Relaxed surfaces of VAl4 (P21/m)

Miller indices refer to the conventional cell with roughly a = 4.9 Å, b = 5.3 Å, c = 22.6 Å, beta = 90.1°. A slab's termination, or an adsorbate's site, needn't be the most stable one. Unless it was free, the lattice is the bulk crystal's, which may come from another functional.

A (10-3) slab (96 Al and 24 V atoms), relaxed in r2SCAN with the first 60 atoms held:
120
Lattice="5.3487 0 0 0 26.9731 0 0 0 26.9932" pbc="T T F"
Al 2.675 2.672 11.437
Al 5.348 2.672 11.437
Al 2.676 5.32 11.417
Al 5.348 5.32 11.417
Al 2.675 7.971 11.381
Al 5.348 7.971 11.381
Al 2.692 10.626 11.375
Al 5.331 10.626 11.375
Al 2.681 13.402 11.437
Al 5.342 13.402 11.437
Al 0.001 0.024 11.462
Al 2.674 0.024 11.462
Al 0.007 16.266 11.462
Al 2.667 16.266 11.462
Al 0.018 19.042 11.524
Al 2.657 19.042 11.524
Al 0.001 21.697 11.518
Al 2.674 21.697 11.518
Al 0.001 24.349 11.482
Al 2.673 24.349 11.482
V 1.337 9.327 13.424
Al 4.012 9.296 13.436
V 4.012 11.939 13.388
Al 1.337 12.014 13.411
Al 1.337 1.377 13.506
V 4.012 1.368 13.51
V 1.337 4.023 13.483
Al 4.012 4.014 13.487
Al 1.337 6.672 13.458
V 4.012 6.66 13.463
Al 4.012 14.701 13.454
Al 1.337 14.871 13.478
Al 4.012 17.492 13.515
Al 1.337 17.663 13.539
V 1.337 25.704 13.53
Al 4.012 25.692 13.535
V 1.337 20.425 13.606
Al 4.012 20.35 13.582
V 4.012 23.037 13.569
Al 1.337 23.068 13.557
Al 2.675 5.367 15.531
Al 5.348 5.367 15.531
Al 2.676 8.015 15.511
Al 5.348 8.015 15.511
Al 2.675 10.667 15.475
Al 5.348 10.667 15.475
Al 2.692 13.321 15.469
Al 5.331 13.321 15.469
Al 2.681 16.098 15.531
Al 5.342 16.098 15.531
Al 0.001 0.071 15.576
Al 2.673 0.071 15.576
Al 0.001 2.719 15.557
Al 2.674 2.719 15.557
Al 0.007 18.962 15.556
Al 2.667 18.962 15.556
Al 0.018 21.738 15.619
Al 2.657 21.738 15.619
Al 0.001 24.392 15.612
Al 2.674 24.392 15.612
Al 2.679 5.286 7.35
Al 5.344 5.286 7.35
Al 0.018 8.026 7.317
Al 2.657 8.026 7.317
Al 2.684 10.825 7.304
Al 5.339 10.825 7.304
Al 0.001 2.597 7.403
Al 2.673 2.597 7.403
Al 2.685 24.08 7.381
Al 5.338 24.08 7.381
Al 0.004 26.874 7.422
Al 2.67 26.874 7.422
Al 1.337 12.747 9.049
Al 1.337 15.397 9.059
V 4.012 3.951 9.332
V 1.337 6.605 9.291
Al 4.012 6.625 9.349
V 4.012 9.205 9.319
Al 1.337 9.401 9.324
Al 4.012 14.588 9.268
Al 4.012 17.586 9.348
Al 1.337 20.406 9.327
V 1.337 1.332 9.374
Al 4.012 1.295 9.418
Al 1.337 3.976 9.393
Al 4.012 11.914 9.362
Al 4.012 22.858 9.372
Al 1.337 25.609 9.408
V 4.012 25.646 9.405
V 1.337 23.041 9.467
V 4.012 20.247 9.641
V 1.337 17.82 9.712
V 4.012 14.54 17.28
V 1.337 6.771 17.445
V 4.012 9.339 17.435
V 1.337 12.084 17.365
V 1.337 1.428 17.621
Al 4.012 1.461 17.632
V 4.012 4.045 17.565
Al 1.337 14.763 17.644
Al 1.337 20.45 17.638
Al 1.337 25.762 17.64
Al 1.337 4.197 17.679
Al 4.012 6.73 17.737
Al 1.337 9.401 17.7
Al 4.012 11.933 17.665
Al 1.337 17.771 17.722
Al 4.012 22.984 17.667
V 1.337 23.162 17.658
V 4.012 25.744 17.661
Al 4.012 16.96 17.938
Al 4.012 19.61 17.954
Al 2.676 0.172 19.602
Al 5.347 0.172 19.602
Al 0.006 2.963 19.644
Al 2.669 2.963 19.644
Al 2.688 24.393 19.647
Al 5.335 24.393 19.647
Al 0.01 21.582 19.679
Al 2.664 21.582 19.679
